Relaxed surfaces of CaBi6P4O20 (P-1)

Miller indices refer to the conventional cell with roughly a = 6.9 Å, b = 7.5 Å, c = 9.2 Å, alpha = 107.0°, beta = 93.8°, gamma = 112.3°. A slab's termination, or an adsorbate's site, needn't be the most stable one. Unless it was free, the lattice is the bulk crystal's, which may come from another functional.

A (001) slab with H2O added as an adsorbate (Bi6CaH2O21P4), relaxed in r2SCAN with the first 18 atoms held:
34
Lattice="6.9129 0 0 -2.9021 7.0104 0 0 0 23.4538" pbc="T T F"
Bi -1.41 6.386 6.612
O 2.891 6.584 6.894
O -0.339 4.768 7.245
O 1.122 2.198 7.39
Bi -1.09 2.711 7.643
O 2.876 0.538 7.823
O 3.46 2.971 8.157
P 2.339 1.942 8.29
P 3.087 6.47 8.394
O -2.322 5.953 8.504
O 5.984 0.861 9.042
O 2.237 5.489 9.214
O -0.974 3.5 9.625
O 1.982 1.887 9.79
Bi -0.142 5.581 9.766
Ca 3.405 3.833 10.477
Bi 0.04 2.084 11.188
O -2.084 5.779 11.164
O 0.858 4.163 11.328
O 4.582 2.147 11.796
O 0.955 6.743 11.787
P 3.745 1.093 12.526
O 2.245 1.56 12.487
P 4.487 5.695 12.663
O 3.379 4.647 12.793
O 6.813 0.066 13.154
Bi 1.035 4.956 13.289
O -1.201 5.443 13.549
O 0.285 2.895 13.662
O 4.018 0.862 14.01
Bi 1.201 1.225 14.417
H 5.22 1.139 14.995
H -1.005 2.43 15.369
O 5.934 1.492 15.614
